Relaxed surfaces of Ti2Ge3Si (C2221)

Miller indices refer to the conventional cell with roughly a = 5.0 Å, b = 8.6 Å, c = 8.8 Å. A slab's termination, or an adsorbate's site, needn't be the most stable one. Unless it was free, the lattice is the bulk crystal's, which may come from another functional.

A (131) slab (18 Ge, 6 Si and 12 Ti atoms), relaxed in RPBE with the first 12 atoms held:
36
Lattice="8.7095 0 0 4.3303 9.1688 0 0 0 20.1479" pbc="T T F"
Ge 4.636 1.507 9.755
Ti 7.583 1.531 9.787
Ge 1.734 1.568 9.771
Ti 5.359 6.121 9.768
Ge 8.306 6.084 9.783
Ge 11.209 6.144 9.801
Ti 3.219 3.659 10.365
Ge 6.121 3.659 10.368
Si 9.016 3.655 10.381
Si 3.926 8.241 10.377
Ge 6.822 8.237 10.39
Ti 9.723 8.236 10.393
Ge 5.953 2.335 7.134
Ge 8.962 2.111 7.347
Ge 3.912 6.711 7.322
Ge 6.781 6.706 7.311
Ti 3.194 2.196 7.507
Ti 9.653 6.826 7.503
Ge 10.383 4.32 7.688
Si 8.095 8.833 7.965
Ge 11.114 8.939 7.99
Si 4.671 4.308 8.061
Ti 7.539 4.293 8.063
Ti 5.35 8.869 8.081
Ti 3.248 0.864 12.134
Ti 9.735 5.43 12.093
Ge 6.15 0.832 12.227
Ge 3.962 5.399 12.226
Ge 0.443 0.873 12.457
Si 4.729 2.963 12.623
Ti 7.637 2.979 12.601
Ge 7.005 5.486 12.635
Ti 5.435 7.551 12.619
Si 8.338 7.617 12.687
Ge 1.876 3.062 12.836
Ge 11.187 7.513 12.93

A (131) slab (18 Ge, 6 Si and 12 Ti atoms), relaxed in RPBE with the first 18 atoms held:
36
Lattice="8.7095 0 0 4.3303 9.1688 0 0 0 20.1479" pbc="T T F"
Ge 5.953 2.335 5.884
Ge 8.962 2.111 6.097
Ge 3.912 6.711 6.072
Ge 6.781 6.706 6.061
Ti 3.194 2.196 6.257
Ti 9.653 6.826 6.253
Ge 10.383 4.32 6.438
Si 8.095 8.833 6.715
Ge 11.114 8.939 6.74
Si 4.671 4.308 6.811
Ti 7.539 4.293 6.813
Ti 5.35 8.869 6.831
Ge 4.636 1.507 8.505
Ti 7.583 1.531 8.537
Ge 1.734 1.568 8.521
Ti 5.359 6.121 8.518
Ge 8.306 6.084 8.533
Ge 11.209 6.144 8.551
Ti 3.192 3.669 9.031
Si 9.077 3.635 9.089
Ge 6.873 8.215 9.08
Ti 9.725 8.241 9.132
Ge 6.113 3.676 9.176
Si 12.569 8.237 9.194
Ti 9.733 5.42 10.831
Ti 3.237 0.837 10.867
Ge 6.15 0.839 10.985
Ge 3.956 5.378 10.962
Ge 0.461 0.871 11.213
Ti 7.666 2.97 11.321
Ti 5.457 7.544 11.317
Si 4.664 2.955 11.351
Ge 7.019 5.476 11.392
Si 8.347 7.606 11.423
Ge 1.9 3.06 11.567
Ge 11.198 7.508 11.669

A (131) slab (18 Ge, 6 Si and 12 Ti atoms), relaxed in RPBE with the first 18 atoms held:
36
Lattice="8.7095 0 0 4.3303 9.1688 0 0 0 20.1479" pbc="T T F"
Ge 11.187 7.513 5.968
Ge 1.876 3.062 6.062
Si 8.338 7.617 6.211
Si 4.729 2.963 6.274
Ti 7.637 2.979 6.297
Ge 7.005 5.486 6.263
Ti 5.435 7.551 6.279
Ge 0.443 0.873 6.441
Ge 6.15 0.832 6.671
Ge 3.962 5.399 6.672
Ti 3.248 0.864 6.764
Ti 9.735 5.43 6.805
Ti 3.219 3.659 8.532
Ge 6.121 3.659 8.53
Si 9.016 3.655 8.517
Si 3.926 8.241 8.521
Ge 6.822 8.237 8.508
Ti 9.723 8.236 8.505
Ti 5.367 6.115 9.03
Ti 7.58 1.512 9.101
Ge 1.676 1.604 9.061
Ge 8.248 6.077 9.073
Ge 11.234 6.15 9.099
Ge 4.749 1.524 9.254
Si 4.685 4.338 10.82
Ti 7.541 4.296 10.838
Ti 5.356 8.893 10.793
Si 8.066 8.82 10.898
Ge 11.085 8.952 10.938
Ge 10.371 4.329 11.187
Ti 9.635 6.831 11.348
Ti 3.176 2.207 11.355
Ge 8.956 2.119 11.525
Ge 3.962 6.719 11.526
Ge 6.749 6.698 11.566
Ge 5.895 2.402 11.873

A (131) slab with N added as an adsorbate (18 Ge, 1 N, 6 Si and 12 Ti atoms), relaxed in RPBE with the first 18 atoms held:
37
Lattice="8.7095 0 0 4.3303 9.1688 0 0 0 20.1479" pbc="T T F"
Ge 5.953 2.335 5.884
Ge 8.962 2.111 6.097
Ge 3.912 6.711 6.072
Ge 6.781 6.706 6.061
Ti 3.194 2.196 6.257
Ti 9.653 6.826 6.253
Ge 10.383 4.32 6.438
Si 8.095 8.833 6.715
Ge 11.114 8.939 6.74
Si 4.671 4.308 6.811
Ti 7.539 4.293 6.813
Ti 5.35 8.869 6.831
Ge 4.636 1.507 8.505
Ti 7.583 1.531 8.537
Ge 1.734 1.568 8.521
Ti 5.359 6.121 8.518
Ge 8.306 6.084 8.533
Ge 11.209 6.144 8.551
Ti 3.195 3.69 9.034
Ge 6.844 8.229 9.039
Si 9.066 3.627 9.117
Ge 6.142 3.687 9.149
Ti 9.725 8.247 9.142
Si 12.567 8.223 9.16
Ti 9.784 5.396 10.825
Ge 9.066 0.869 10.884
Ti 3.159 0.742 10.989
Ge 6.207 0.735 11.023
Ge 3.918 5.392 11.013
Si 4.705 2.925 11.244
Ge 6.973 5.414 11.155
Ti 7.58 2.924 11.357
Si 8.533 7.484 11.429
Ti 5.576 7.638 11.489
Ge 1.927 3.072 11.592
Ge 11.298 7.452 11.958
N 7.258 8.399 12.225

A (131) slab with N added as an adsorbate (18 Ge, 1 N, 6 Si and 12 Ti atoms), relaxed in RPBE with the first 18 atoms held:
37
Lattice="8.7095 0 0 4.3303 9.1688 0 0 0 20.1479" pbc="T T F"
Ge 11.187 7.513 5.968
Ge 1.876 3.062 6.062
Si 8.338 7.617 6.211
Si 4.729 2.963 6.274
Ti 7.637 2.979 6.297
Ge 7.005 5.486 6.263
Ti 5.435 7.551 6.279
Ge 0.443 0.873 6.441
Ge 6.15 0.832 6.671
Ge 3.962 5.399 6.672
Ti 3.248 0.864 6.764
Ti 9.735 5.43 6.805
Ti 3.219 3.659 8.532
Ge 6.121 3.659 8.53
Si 9.016 3.655 8.517
Si 3.926 8.241 8.521
Ge 6.822 8.237 8.508
Ti 9.723 8.236 8.505
Ti 7.555 1.503 8.974
Ge 1.653 1.577 9.034
Ti 5.364 6.109 8.98
Ge 8.254 6.09 9.073
Ge 11.241 6.127 9.13
Ge 4.732 1.508 9.252
Ti 7.534 4.268 10.773
Si 4.803 4.384 10.83
Ti 5.469 8.937 10.949
Si 8.234 8.669 10.967
Ge 11.08 9.022 10.978
Ge 10.273 4.225 11.094
Ti 9.744 6.756 11.349
Ti 3.196 2.203 11.369
Ge 6.696 6.568 11.517
Ge 3.894 6.737 11.495
Ge 8.591 2.028 11.553
N 2.744 0.454 11.898
Ge 5.894 2.404 11.992

A (130) slab with N added as an adsorbate (18 Ge, 1 N, 6 Si and 12 Ti atoms), relaxed in RPBE with the first 18 atoms held:
37
Lattice="8.7095 0 0 0 8.8214 0 0 0 20.9694" pbc="T T F"
Ge 2.471 4.331 6.045
Ge 8.229 4.356 6.128
Ge 6.709 6.72 6.122
Ti 5.354 4.492 6.28
Ti 1.014 6.521 6.314
Si 3.845 6.537 6.379
Ge 1.694 0.191 6.821
Ge 6.145 2.123 7.051
Ge 4.693 8.755 7.307
Si 0.361 2.236 7.367
Ti 3.266 2.238 7.428
Ti 7.635 8.78 7.44
Ti 1.079 4.429 8.559
Ge 6.932 4.431 8.614
Ge 2.499 6.67 8.628
Ge 3.932 4.409 8.686
Ti 5.453 6.595 8.705
Si 8.284 6.601 8.657
Si 4.805 2.191 9.735
Ge 1.84 2.207 9.768
Ti 7.64 2.192 9.85
Ge 0.431 8.804 9.762
Ti 3.312 0.022 9.88
Ge 6.161 0.014 9.881
Ti 1.1 6.678 11.024
Si 3.969 6.642 11.101
Ti 5.404 4.311 11.199
Ge 8.407 4.374 11.166
Ge 2.523 4.526 11.292
Ge 6.965 6.557 11.416
Si 0.671 2.125 12.117
Ti 7.812 0.062 12.197
Ti 3.48 2.236 12.166
Ge 1.985 8.735 12.446
Ge 4.809 8.669 12.387
Ge 6.542 2.169 12.533
N 5.022 3.29 12.786

A (130) slab with N added as an adsorbate (18 Ge, 1 N, 6 Si and 12 Ti atoms), relaxed in RPBE with the first 18 atoms held:
37
Lattice="8.7095 0 0 0 8.8214 0 0 0 20.9694" pbc="T T F"
Ge 2.471 4.331 6.045
Ge 8.229 4.356 6.128
Ge 6.709 6.72 6.122
Ti 5.354 4.492 6.28
Ti 1.014 6.521 6.314
Si 3.845 6.537 6.379
Ge 1.694 0.191 6.821
Ge 6.145 2.123 7.051
Ge 4.693 8.755 7.307
Si 0.361 2.236 7.367
Ti 3.266 2.238 7.428
Ti 7.635 8.78 7.44
Ti 1.079 4.429 8.559
Ge 6.932 4.431 8.614
Ge 2.499 6.67 8.628
Ge 3.932 4.409 8.686
Ti 5.453 6.595 8.705
Si 8.284 6.601 8.657
Ge 0.477 0.006 9.731
Ti 7.649 2.162 9.701
Ge 6.179 0.019 9.833
Si 4.824 2.215 9.807
Ge 1.862 2.267 9.825
Ti 3.296 0.038 9.855
Si 4.034 6.738 11.036
Ge 8.439 4.345 11.137
Ti 1.083 6.686 11.053
Ti 5.347 4.36 11.254
Ge 6.938 6.534 11.408
Ti 7.791 0.051 12.132
Si 0.615 2.128 12.108
Ti 3.351 2.163 12.122
Ge 2.6 4.925 12.113
Ge 4.897 0.007 12.279
Ge 6.796 2.43 12.423
Ge 1.915 8.726 12.46
N 4.062 3.852 12.657

A (130) slab with N added as an adsorbate (18 Ge, 1 N, 6 Si and 12 Ti atoms), relaxed in RPBE with the first 18 atoms held:
37
Lattice="8.7095 0 0 0 8.8214 0 0 0 20.9694" pbc="T T F"
Ge 2.471 4.331 6.045
Ge 8.229 4.356 6.128
Ge 6.709 6.72 6.122
Ti 5.354 4.492 6.28
Ti 1.014 6.521 6.314
Si 3.845 6.537 6.379
Ge 1.694 0.191 6.821
Ge 6.145 2.123 7.051
Ge 4.693 8.755 7.307
Si 0.361 2.236 7.367
Ti 3.266 2.238 7.428
Ti 7.635 8.78 7.44
Ti 1.079 4.429 8.559
Ge 6.932 4.431 8.614
Ge 2.499 6.67 8.628
Ge 3.932 4.409 8.686
Ti 5.453 6.595 8.705
Si 8.284 6.601 8.657
Ge 0.452 0.016 9.821
Ti 3.316 0.024 9.829
Ge 6.126 0.021 9.82
Si 4.791 2.2 9.778
Ti 7.619 2.196 9.788
Ge 1.88 2.242 9.852
Ti 5.436 4.429 10.978
Ti 1.114 6.636 11.053
Si 3.972 6.666 11.073
Ge 8.434 4.305 11.162
Ge 6.996 6.484 11.422
Ge 2.696 4.597 11.65
Ti 7.683 0.144 12.221
Ti 3.384 2.129 12.159
Ge 6.106 2.261 12.152
Si 0.796 2.3 12.404
Ge 2.114 8.649 12.404
Ge 4.867 8.692 12.446
N 8.447 1.339 13.362

A (130) slab (18 Ge, 6 Si and 12 Ti atoms), relaxed in RPBE with the first 18 atoms held:
36
Lattice="8.7095 0 0 0 8.8214 0 0 0 20.9694" pbc="T T F"
Ge 2.471 4.331 6.045
Ge 8.229 4.356 6.128
Ge 6.709 6.72 6.122
Ti 5.354 4.492 6.28
Ti 1.014 6.521 6.314
Si 3.845 6.537 6.379
Ge 1.694 0.191 6.821
Ge 6.145 2.123 7.051
Ge 4.693 8.755 7.307
Si 0.361 2.236 7.367
Ti 3.266 2.238 7.428
Ti 7.635 8.78 7.44
Ti 1.079 4.429 8.559
Ge 6.932 4.431 8.614
Ge 2.499 6.67 8.628
Ge 3.932 4.409 8.686
Ti 5.453 6.595 8.705
Si 8.284 6.601 8.657
Si 4.8 2.191 9.818
Ti 7.629 2.185 9.771
Ge 1.873 2.258 9.835
Ge 0.447 8.818 9.777
Ti 3.293 0.023 9.895
Ge 6.153 0.019 9.85
Ti 5.45 4.371 11.025
Ti 1.105 6.651 11.042
Si 4.01 6.652 11.093
Ge 8.395 4.349 11.159
Ge 6.936 6.534 11.442
Ge 2.678 4.607 11.645
Si 0.535 2.135 12.093
Ti 3.366 2.118 12.15
Ti 7.734 0.088 12.185
Ge 4.847 8.766 12.334
Ge 6.372 2.311 12.35
Ge 1.913 8.742 12.415

A (131) slab (24 Ge, 8 Si and 16 Ti atoms), relaxed in r2SCAN with the first 24 atoms held:
48
Lattice="8.5845 0 0 4.2727 9.0437 0 0 0 22.4496" pbc="T T F"
Ge 1.717 1.543 9.747
Ge 4.584 1.492 9.723
Ti 5.298 6.038 9.741
Ti 7.481 1.512 9.756
Ge 8.195 6.004 9.759
Ge 11.062 6.06 9.766
Ti 3.182 3.61 10.331
Ge 6.041 3.608 10.336
Si 8.903 3.609 10.334
Si 3.876 8.126 10.35
Ge 6.739 8.127 10.349
Ti 9.597 8.125 10.353
Ti 3.209 0.839 12.13
Ge 8.896 0.82 12.096
Ge 6.029 0.87 12.12
Ge 3.923 5.331 12.133
Ge 6.789 5.387 12.139
Ti 9.61 5.365 12.114
Ge 1.768 2.936 12.709
Si 4.63 2.936 12.708
Ti 7.494 2.937 12.704
Ti 5.325 7.452 12.726
Si 8.188 7.453 12.723
Ge 11.05 7.454 12.722
Ge 5.924 2.259 7.24
Ge 3.926 6.607 7.33
Ge 6.729 6.625 7.34
Ge 8.864 2.089 7.362
Ti 3.163 2.173 7.531
Ti 9.544 6.737 7.534
Ge 10.234 4.248 7.756
Si 8 8.715 7.966
Ge 11.038 8.775 8.019
Si 4.645 4.242 8.058
Ti 7.455 4.233 8.065
Ti 5.297 8.749 8.079
Ti 7.517 0.192 14.416
Ti 5.334 4.693 14.396
Ge 1.742 0.178 14.505
Ge 8.193 4.677 14.513
Ge 4.753 0.198 14.661
Ge 2.64 4.745 14.847
Ti 3.251 2.258 14.886
Ti 9.664 6.77 14.92
Si 8.95 2.265 14.956
Si 3.927 6.845 14.988
Ge 6.144 2.344 15.104
Ge 6.738 6.765 15.185

A (131) slab (24 Ge, 8 Si and 16 Ti atoms), relaxed in r2SCAN with the first 24 atoms held:
48
Lattice="8.5845 0 0 4.2727 9.0437 0 0 0 22.4496" pbc="T T F"
Ge 5.924 2.259 5.99
Ge 8.864 2.089 6.112
Ge 3.926 6.607 6.08
Ge 6.729 6.625 6.09
Ti 3.163 2.173 6.281
Ti 9.544 6.737 6.284
Ge 10.234 4.248 6.506
Si 8 8.715 6.716
Si 4.645 4.242 6.808
Ti 7.455 4.233 6.815
Ti 5.297 8.749 6.829
Ge 11.038 8.775 6.769
Ge 1.717 1.543 8.497
Ge 4.584 1.492 8.473
Ti 7.481 1.512 8.506
Ti 5.298 6.038 8.491
Ge 8.195 6.004 8.509
Ge 11.062 6.06 8.516
Ti 3.182 3.61 9.081
Ge 6.041 3.608 9.086
Si 8.903 3.609 9.084
Si 3.876 8.126 9.1
Ge 6.739 8.127 9.099
Ti 9.597 8.125 9.103
Ge 6.01 0.803 10.938
Ge 8.914 0.818 10.88
Ge 3.925 5.263 10.921
Ti 9.567 5.336 10.943
Ti 3.174 0.803 10.984
Ge 6.798 5.385 10.952
Si 4.668 2.863 11.475
Ti 7.468 2.916 11.462
Ti 5.31 7.434 11.496
Ge 11.087 7.373 11.467
Ge 1.743 2.937 11.558
Si 8.125 7.434 11.63
Ti 7.502 0.137 13.177
Ti 5.321 4.643 13.173
Ge 1.703 0.15 13.335
Ge 8.168 4.631 13.34
Ge 4.769 0.163 13.479
Ge 2.644 4.701 13.646
Ti 3.264 2.214 13.661
Si 8.887 2.231 13.75
Ti 9.681 6.726 13.689
Si 3.928 6.804 13.756
Ge 6.169 2.314 13.898
Ge 6.707 6.734 13.981

A (131) slab (24 Ge, 8 Si and 16 Ti atoms), relaxed in r2SCAN with the first 24 atoms held:
48
Lattice="8.5845 0 0 4.2727 9.0437 0 0 0 22.4496" pbc="T T F"
Ge 6.738 6.765 6.015
Ge 6.144 2.344 6.096
Si 8.95 2.265 6.244
Si 3.927 6.845 6.212
Ti 3.251 2.258 6.314
Ti 9.664 6.77 6.28
Ge 2.64 4.745 6.353
Ge 4.753 0.198 6.539
Ge 1.742 0.178 6.695
Ge 8.193 4.677 6.686
Ti 7.517 0.192 6.784
Ti 5.334 4.693 6.804
Ge 1.768 2.936 8.491
Si 4.63 2.936 8.492
Ti 7.494 2.937 8.495
Ti 5.325 7.452 8.473
Si 8.188 7.453 8.477
Ge 11.05 7.454 8.478
Ti 3.209 0.839 9.07
Ge 8.896 0.82 9.103
Ge 6.029 0.87 9.079
Ge 3.923 5.331 9.067
Ge 6.789 5.387 9.061
Ti 9.61 5.365 9.085
Ti 3.21 3.644 10.934
Ge 6.045 3.604 10.876
Si 8.897 3.668 10.907
Si 3.859 8.132 10.901
Ti 9.614 8.143 10.897
Ge 6.741 8.193 10.902
Ti 7.497 1.533 11.536
Ge 1.674 1.642 11.499
Ti 5.321 6.059 11.463
Ge 8.151 6.06 11.457
Ge 11.087 6.077 11.543
Ge 4.673 1.516 11.614
Ti 5.301 8.794 13.144
Si 4.672 4.286 13.181
Ti 7.461 4.263 13.163
Si 7.98 8.74 13.267
Ge 11.048 8.779 13.263
Ge 10.222 4.282 13.534
Ti 3.168 2.214 13.702
Ti 9.521 6.766 13.69
Ge 8.884 2.123 13.899
Ge 3.996 6.628 13.93
Ge 6.725 6.65 13.896
Ge 5.915 2.307 14.044

A (131) slab with H added as an adsorbate (24 Ge, 1 H, 8 Si and 16 Ti atoms), relaxed in r2SCAN with the first 24 atoms held:
49
Lattice="8.5845 0 0 4.2727 9.0437 0 0 0 22.4496" pbc="T T F"
Ge 5.924 2.259 5.99
Ge 8.864 2.089 6.112
Ge 3.926 6.607 6.08
Ge 6.729 6.625 6.09
Ti 3.163 2.173 6.281
Ti 9.544 6.737 6.284
Ge 10.234 4.248 6.506
Si 8 8.715 6.716
Si 4.645 4.242 6.808
Ti 7.455 4.233 6.815
Ti 5.297 8.749 6.829
Ge 11.038 8.775 6.769
Ge 1.717 1.543 8.497
Ge 4.584 1.492 8.473
Ti 7.481 1.512 8.506
Ti 5.298 6.038 8.491
Ge 8.195 6.004 8.509
Ge 11.062 6.06 8.516
Ti 3.182 3.61 9.081
Ge 6.041 3.608 9.086
Si 8.903 3.609 9.084
Si 3.876 8.126 9.1
Ge 6.739 8.127 9.099
Ti 9.597 8.125 9.103
Ge 6.023 0.811 10.928
Ge 8.904 0.818 10.873
Ge 3.918 5.271 10.921
Ti 3.182 0.801 10.961
Ti 9.576 5.341 10.962
Ge 6.809 5.373 10.962
Ge 1.777 2.941 11.456
Si 4.667 2.869 11.47
Ti 5.308 7.426 11.464
Ge 11.096 7.401 11.486
Ti 7.474 2.904 11.568
Si 8.147 7.434 11.578
Ti 7.497 0.229 13.231
Ti 5.301 4.691 13.169
Ge 1.727 0.107 13.264
Ge 8.172 4.651 13.383
Ge 4.674 0.13 13.499
Ti 3.2 2.234 13.632
Ge 2.624 4.739 13.574
Si 9.08 2.239 13.73
Ti 9.664 6.744 13.694
Ge 5.93 2.314 13.792
Si 3.91 6.859 13.763
Ge 6.675 6.746 13.993
H 8.147 1.418 14.743

A (131) slab with H added as an adsorbate (24 Ge, 1 H, 8 Si and 16 Ti atoms), relaxed in r2SCAN with the first 24 atoms held:
49
Lattice="8.5845 0 0 4.2727 9.0437 0 0 0 22.4496" pbc="T T F"
Ge 5.924 2.259 5.99
Ge 8.864 2.089 6.112
Ge 3.926 6.607 6.08
Ge 6.729 6.625 6.09
Ti 3.163 2.173 6.281
Ti 9.544 6.737 6.284
Ge 10.234 4.248 6.506
Si 8 8.715 6.716
Si 4.645 4.242 6.808
Ti 7.455 4.233 6.815
Ti 5.297 8.749 6.829
Ge 11.038 8.775 6.769
Ge 1.717 1.543 8.497
Ge 4.584 1.492 8.473
Ti 7.481 1.512 8.506
Ti 5.298 6.038 8.491
Ge 8.195 6.004 8.509
Ge 11.062 6.06 8.516
Ti 3.182 3.61 9.081
Ge 6.041 3.608 9.086
Si 8.903 3.609 9.084
Si 3.876 8.126 9.1
Ge 6.739 8.127 9.099
Ti 9.597 8.125 9.103
Ge 6.011 0.809 10.93
Ge 8.905 0.819 10.875
Ge 3.934 5.262 10.92
Ti 9.583 5.344 10.908
Ge 6.806 5.378 10.949
Ti 3.152 0.797 11.01
Ge 11.08 7.373 11.447
Si 4.679 2.857 11.472
Ge 1.764 2.958 11.518
Ti 5.304 7.435 11.489
Ti 7.479 2.909 11.585
Si 8.152 7.429 11.581
Ti 7.479 0.099 13.158
Ti 5.327 4.643 13.183
Ge 8.209 4.7 13.289
Ge 1.674 0.125 13.376
Ge 4.703 0.103 13.517
Ti 3.261 2.199 13.625
Ge 2.612 4.662 13.619
Ti 9.705 6.727 13.68
Si 3.916 6.775 13.735
Si 8.986 2.201 13.823
Ge 6.001 2.262 13.82
Ge 6.647 6.745 13.994
H 8.695 2.383 15.287

A (131) slab with H added as an adsorbate (24 Ge, 1 H, 8 Si and 16 Ti atoms), relaxed in r2SCAN with the first 24 atoms held:
49
Lattice="8.5845 0 0 4.2727 9.0437 0 0 0 22.4496" pbc="T T F"
Ge 6.738 6.765 6.015
Ge 6.144 2.344 6.096
Si 8.95 2.265 6.244
Si 3.927 6.845 6.212
Ti 3.251 2.258 6.314
Ti 9.664 6.77 6.28
Ge 2.64 4.745 6.353
Ge 4.753 0.198 6.539
Ge 1.742 0.178 6.695
Ge 8.193 4.677 6.686
Ti 7.517 0.192 6.784
Ti 5.334 4.693 6.804
Ge 1.768 2.936 8.491
Si 4.63 2.936 8.492
Ti 7.494 2.937 8.495
Ti 5.325 7.452 8.473
Si 8.188 7.453 8.477
Ge 11.05 7.454 8.478
Ti 3.209 0.839 9.07
Ge 8.896 0.82 9.103
Ge 6.029 0.87 9.079
Ge 3.923 5.331 9.067
Ge 6.789 5.387 9.061
Ti 9.61 5.365 9.085
Ge 6.704 8.178 10.842
Ti 3.218 3.632 10.942
Ge 6.044 3.604 10.892
Si 8.907 3.673 10.918
Ti 9.635 8.138 10.906
Si 12.419 8.121 10.896
Ti 7.496 1.526 11.504
Ge 1.677 1.632 11.479
Ti 5.33 6.068 11.485
Ge 8.148 6.074 11.452
Ge 11.093 6.053 11.537
Ge 4.655 1.495 11.639
Ti 5.266 8.798 13.107
Si 4.678 4.27 13.206
Ti 7.477 4.299 13.17
Si 7.925 8.74 13.317
Ge 11.017 8.822 13.317
Ge 10.226 4.279 13.536
Ti 3.149 2.189 13.699
Ti 9.524 6.751 13.655
Ge 8.843 2.122 13.864
Ge 3.987 6.625 13.915
Ge 6.696 6.678 13.967
Ge 5.984 2.312 14.073
H 3.869 0.678 14.59

A (131) slab with Cl added as an adsorbate (1 Cl, 24 Ge, 8 Si and 16 Ti atoms), relaxed in r2SCAN with the first 24 atoms held:
49
Lattice="8.5845 0 0 4.2727 9.0437 0 0 0 22.4496" pbc="T T F"
Ge 6.738 6.765 6.015
Ge 6.144 2.344 6.096
Si 8.95 2.265 6.244
Si 3.927 6.845 6.212
Ti 3.251 2.258 6.314
Ti 9.664 6.77 6.28
Ge 2.64 4.745 6.353
Ge 4.753 0.198 6.539
Ge 1.742 0.178 6.695
Ge 8.193 4.677 6.686
Ti 7.517 0.192 6.784
Ti 5.334 4.693 6.804
Ge 1.768 2.936 8.491
Si 4.63 2.936 8.492
Ti 7.494 2.937 8.495
Ti 5.325 7.452 8.473
Si 8.188 7.453 8.477
Ge 11.05 7.454 8.478
Ti 3.209 0.839 9.07
Ge 8.896 0.82 9.103
Ge 6.029 0.87 9.079
Ge 3.923 5.331 9.067
Ge 6.789 5.387 9.061
Ti 9.61 5.365 9.085
Ti 3.212 3.64 10.919
Ge 6.05 3.595 10.874
Si 8.914 3.664 10.922
Si 3.866 8.127 10.914
Ti 9.604 8.144 10.88
Ge 6.752 8.185 10.913
Ti 5.316 6.042 11.426
Ti 7.496 1.526 11.524
Ge 1.677 1.635 11.492
Ge 8.168 6.057 11.492
Ge 11.073 6.075 11.539
Ge 4.667 1.508 11.603
Ti 5.313 8.796 13.147
Ti 7.453 4.238 13.162
Si 4.667 4.268 13.178
Si 7.979 8.73 13.224
Ge 11.07 8.76 13.247
Ge 10.235 4.285 13.452
Ti 3.16 2.203 13.699
Ge 8.867 2.122 13.902
Ge 4.072 6.583 13.932
Ge 6.681 6.609 13.884
Ti 9.53 6.777 13.935
Ge 5.918 2.279 14.025
Cl 9.622 6.878 16.154

A (131) slab with Cl added as an adsorbate (1 Cl, 24 Ge, 8 Si and 16 Ti atoms), relaxed in r2SCAN with the first 24 atoms held:
49
Lattice="8.5845 0 0 4.2727 9.0437 0 0 0 22.4496" pbc="T T F"
Ge 5.924 2.259 5.99
Ge 8.864 2.089 6.112
Ge 3.926 6.607 6.08
Ge 6.729 6.625 6.09
Ti 3.163 2.173 6.281
Ti 9.544 6.737 6.284
Ge 10.234 4.248 6.506
Si 8 8.715 6.716
Si 4.645 4.242 6.808
Ti 7.455 4.233 6.815
Ti 5.297 8.749 6.829
Ge 11.038 8.775 6.769
Ge 1.717 1.543 8.497
Ge 4.584 1.492 8.473
Ti 7.481 1.512 8.506
Ti 5.298 6.038 8.491
Ge 8.195 6.004 8.509
Ge 11.062 6.06 8.516
Ti 3.182 3.61 9.081
Ge 6.041 3.608 9.086
Si 8.903 3.609 9.084
Si 3.876 8.126 9.1
Ge 6.739 8.127 9.099
Ti 9.597 8.125 9.103
Ge 8.906 0.819 10.893
Ge 3.917 5.256 10.939
Ti 9.566 5.334 10.938
Ti 3.176 0.797 10.965
Ge 5.998 0.806 10.963
Ge 6.792 5.39 10.957
Ti 7.477 2.936 11.428
Si 4.655 2.858 11.532
Ti 5.314 7.438 11.476
Ge 11.093 7.373 11.455
Ge 1.761 2.927 11.558
Si 8.136 7.442 11.592
Ti 7.478 0.122 13.189
Ti 5.334 4.655 13.184
Ge 1.678 0.136 13.329
Ge 4.762 0.178 13.366
Ge 8.17 4.635 13.359
Ge 2.617 4.698 13.484
Si 8.848 2.248 13.703
Ti 9.684 6.729 13.685
Si 3.944 6.805 13.766
Ti 3.215 2.193 13.931
Ge 6.254 2.365 13.931
Ge 6.69 6.754 13.967
Cl 3.197 2.123 16.154

A (130) slab (24 Ge, 8 Si and 16 Ti atoms), relaxed in r2SCAN:
48
Lattice="8.5845 0 0 0 8.7008 0 0 0 23.3494" pbc="T T F"
Ge 2.463 4.266 7.349
Ge 8.194 4.3 7.372
Ge 6.693 6.61 7.372
Ti 5.33 4.448 7.508
Ti 1.049 6.432 7.532
Si 3.828 6.452 7.511
Ge 1.666 0.17 8.179
Ge 6.033 2.091 8.337
Ge 4.661 8.631 8.497
Si 0.385 2.223 8.61
Ti 3.241 2.182 8.676
Ti 7.534 8.672 8.666
Ge 6.827 4.346 9.808
Ti 1.083 4.37 9.82
Ge 3.904 4.367 9.841
Si 8.178 6.49 9.81
Ge 2.487 6.578 9.814
Ti 5.38 6.511 9.853
Ti 3.261 0.015 11.027
Ge 6.051 0.055 10.998
Ge 1.798 2.167 11.037
Si 4.69 2.206 10.999
Ti 7.538 2.173 11.011
Ge 0.377 8.65 10.984
Ti 5.363 4.365 12.322
Ti 1.085 6.523 12.338
Ge 6.825 6.518 12.312
Si 3.933 6.557 12.35
Ge 8.247 4.3 12.366
Ge 2.573 4.405 12.351
Ge 4.719 0.016 13.508
Ti 7.541 0.019 13.529
Si 0.446 2.14 13.539
Ti 3.244 2.161 13.496
Ge 6.136 2.228 13.536
Ge 1.797 8.696 13.542
Ti 1.089 4.322 14.683
Ti 5.382 6.532 14.673
Si 8.238 6.573 14.739
Ge 3.962 4.28 14.852
Ge 2.59 6.441 15.012
Ge 6.957 4.52 15.171
Ti 3.293 0.098 15.842
Si 4.796 2.102 15.838
Ti 7.574 2.082 15.817
Ge 1.93 2.259 15.977
Ge 6.161 8.616 16
Ge 0.43 8.65 15.977

A (130) slab with H added as an adsorbate (24 Ge, 1 H, 8 Si and 16 Ti atoms), relaxed in r2SCAN with the first 24 atoms held:
49
Lattice="8.5845 0 0 0 8.7008 0 0 0 23.3494" pbc="T T F"
Ge 2.463 4.266 6.099
Ge 8.194 4.3 6.122
Ge 6.693 6.61 6.122
Ti 5.33 4.448 6.258
Ti 1.049 6.432 6.282
Si 3.828 6.452 6.261
Ge 1.666 0.17 6.929
Ge 6.033 2.091 7.087
Ge 4.661 8.631 7.247
Si 0.385 2.223 7.36
Ti 3.241 2.182 7.426
Ti 7.534 8.672 7.416
Ge 6.827 4.346 8.558
Ti 1.083 4.37 8.57
Ge 3.904 4.367 8.591
Ti 5.38 6.511 8.603
Si 8.178 6.49 8.56
Ge 2.487 6.578 8.564
Ge 6.051 0.055 9.748
Si 4.69 2.206 9.749
Ge 0.377 8.65 9.734
Ti 3.261 0.015 9.777
Ge 1.798 2.167 9.787
Ti 7.538 2.173 9.761
Ge 8.242 4.291 11.121
Ge 2.568 4.397 11.09
Ti 5.36 4.354 11.07
Ti 1.081 6.516 11.099
Si 3.931 6.547 11.107
Ge 6.834 6.52 11.063
Ge 1.834 0.011 12.194
Ge 4.73 0.015 12.243
Ti 3.241 2.157 12.235
Si 0.445 2.138 12.306
Ge 6.135 2.226 12.302
Ti 7.536 0.004 12.372
Ti 1.088 4.329 13.43
Ti 5.385 6.507 13.409
Si 8.22 6.53 13.503
Ge 3.959 4.281 13.583
Ge 2.603 6.429 13.712
Ge 6.946 4.498 13.979
Ti 3.262 0.088 14.551
Ti 7.555 2.023 14.593
Si 4.734 2.13 14.608
Ge 0.599 8.66 14.637
Ge 1.954 2.303 14.739
Ge 5.975 8.646 14.706
H 8.121 0.625 15.806
